Relaxed crystal structures

MgAl2SiO6 (R-3), relaxed in r2SCAN:
{"group": "R-3", "cell": {"a": 4.783, "c": 25.773}, "sites": [["Mg", "6c", 0, 0, 0.0717], ["Al", "6c", 0, 0, 0.1755], ["Al", "6c", 0, 0, 0.3228], ["Si", "6c", 0, 0, 0.4244], ["O", "18f", 0.6678, -0.0166, 0.1255], ["O", "18f", 0.276, -0.0229, 0.3762]]}

MgAl2SiO6 (R-3), relaxed in r2SCAN:
{"group": "R-3", "cell": {"a": 4.768, "c": 26.408}, "sites": [["Si", "6c", 0, 0, 0.0783], ["Mg", "6c", 0, 0, 0.1797], ["Al", "6c", 0, 0, 0.3229], ["Al", "6c", 0, 0, 0.4236], ["O", "18f", 0.6965, -0.0172, 0.1185], ["O", "18f", 0.3226, 0.0141, 0.3739]]}

MgAl2GeO6 (R-3), relaxed in r2SCAN:
{"group": "R-3", "cell": {"a": 4.86, "c": 26.313}, "sites": [["Mg", "6c", 0, 0, 0.0708], ["Al", "6c", 0, 0, 0.1742], ["Al", "6c", 0, 0, 0.3236], ["Ge", "6c", 0, 0, 0.4257], ["O", "18f", 0.6835, -0.0014, 0.1266], ["O", "18f", 0.2827, -0.0211, 0.3748]]}

MgMnAl2O6 (R-3), relaxed in r2SCAN:
{"group": "R-3", "cell": {"a": 4.852, "c": 26.361}, "sites": [["Mg", "6c", 0, 0, 0.0722], ["Al", "6c", 0, 0, 0.1745], ["Al", "6c", 0, 0, 0.3238], ["Mn", "6c", 0, 0, 0.4244], ["O", "18f", 0.6837, -0.0012, 0.1266], ["O", "18f", 0.2848, -0.0189, 0.3743]]}

MgAl2RuO6 (R-3), relaxed in r2SCAN:
{"group": "R-3", "cell": {"a": 4.913, "c": 27.093}, "sites": [["Mg", "6c", 0, 0, 0.0721], ["Al", "6c", 0, 0, 0.1734], ["Al", "6c", 0, 0, 0.3241], ["Ru", "6c", 0, 0, 0.4245], ["O", "18f", 0.6945, 0.0102, 0.1279], ["O", "18f", 0.2914, -0.0175, 0.373]]}

MgCoAlGeO6 (R-3), relaxed in r2SCAN:
{"group": "R-3", "cell": {"a": 4.874, "c": 26.141}, "sites": [["Mg", "6c", 0, 0, 0.0705], ["Co", "6c", 0, 0, 0.1707], ["Al", "6c", 0, 0, 0.3232], ["Ge", "6c", 0, 0, 0.4262], ["O", "18f", 0.6862, 0.0014, 0.1263], ["O", "18f", 0.2818, -0.0215, 0.3749]]}

MgNiAl2O6 (R-3), relaxed in r2SCAN:
{"group": "R-3", "cell": {"a": 4.833, "c": 26.186}, "sites": [["Mg", "6c", 0, 0, 0.0734], ["Al", "6c", 0, 0, 0.1752], ["Al", "6c", 0, 0, 0.3236], ["Ni", "6c", 0, 0, 0.4233], ["O", "18f", 0.685, -0.0001, 0.1261], ["O", "18f", 0.285, -0.0145, 0.374]]}

MgNiO3 (R-3), relaxed in r2SCAN:
{"group": "R-3", "cell": {"a": 4.879, "c": 13.514}, "sites": [["Mg", "6c", 0, 0, 0.3607], ["Ni", "6c", 0, 0, 0.1603], ["O", "18f", 0.3152, 0.0263, 0.2436]]}

MgSiO3 (R3c), relaxed in r2SCAN:
{"group": "R3c", "cell": {"a": 4.829, "c": 12.424}, "sites": [["Mg", "6a", 0, 0, 0.287], ["Si", "6a", 0, 0, 0.0056], ["O", "18b", 0.0697, 0.3404, 0.0784]]}

MgCoMnAlO6 (R-3), relaxed in r2SCAN:
{"group": "R-3", "cell": {"a": 4.854, "c": 26.257}, "sites": [["Mg", "6c", 0, 0, 0.0712], ["Co", "6c", 0, 0, 0.1707], ["Al", "6c", 0, 0, 0.324], ["Mn", "6c", 0, 0, 0.4253], ["O", "18f", 0.6857, 0.002, 0.1265], ["O", "18f", 0.2843, -0.0202, 0.3745]]}

Mg4Co4MnAl4Ge3O24 (R-3), relaxed in r2SCAN:
{"group": "R-3", "cell": {"a": 9.741, "c": 26.173}, "sites": [["Mg", "6c", 0, 0, 0.0707], ["Mg", "18f", 0.4991, -0.0014, 0.0707], ["Co", "6c", 0, 0, 0.1707], ["Co", "18f", 0.4994, -0.0013, 0.1707], ["Al", "6c", 0, 0, 0.3232], ["Al", "18f", 0.5006, 0.0003, 0.3235], ["Mn", "6c", 0, 0, 0.4253], ["Ge", "18f", 0.5001, -0.0003, 0.4263], ["O", "18f", 0.1573, -0.0002, 0.1263], ["O", "18f", 0.6562, -0.0015, 0.1261], ["O", "18f", 0.1572, 0.4992, 0.1266], ["O", "18f", 0.6571, 0.4996, 0.1262], ["O", "18f", 0.8585, 0.0104, 0.3742], ["O", "18f", 0.3591, 0.0109, 0.375], ["O", "18f", 0.8589, 0.5109, 0.3749], ["O", "18f", 0.3586, 0.5101, 0.3751]]}

MgAl2GeO6 (P21/c), relaxed in r2SCAN:
{"group": "P2_1/n", "cell": {"a": 9.388, "b": 8.574, "c": 5.084, "beta": 100.82}, "sites": [["Al", "4e", -0.0036, 0.9066, 0.2606], ["Mg", "4e", 0.0005, 0.2738, 0.2561], ["Ge", "4e", 0.3033, 0.0943, 0.1991], ["Al", "4e", 0.6997, 0.0956, 0.2994], ["O", "4e", 0.1092, 0.0803, 0.1134], ["O", "4e", 0.8916, 0.0793, 0.3851], ["O", "4e", 0.3819, 0.2577, 0.3693], ["O", "4e", 0.6155, 0.2551, 0.1328], ["O", "4e", 0.3616, 0.0722, 0.8931], ["O", "4e", 0.637, 0.0707, 0.606]]}

MgAl2GeO6 (P21/c), relaxed in r2SCAN:
{"group": "P2_1/a", "cell": {"a": 12.217, "b": 5.97, "c": 5.649, "beta": 102.92}, "sites": [["Ge", "4e", 0.8391, 0.8647, 0.794], ["Al", "4e", 0.8438, 0.3742, 0.7976], ["Mg", "4e", 0.0909, 0.8732, 0.6811], ["Al", "4e", 0.0885, 0.3861, 0.6809], ["O", "4e", 0.9105, 0.8569, 0.0988], ["O", "4e", 0.9046, 0.3881, 0.1022], ["O", "4e", 0.2394, 0.8801, 0.2527], ["O", "4e", 0.2405, 0.381, 0.2586], ["O", "4e", 0.9165, 0.8591, 0.5634], ["O", "4e", 0.9267, 0.3861, 0.5772]]}
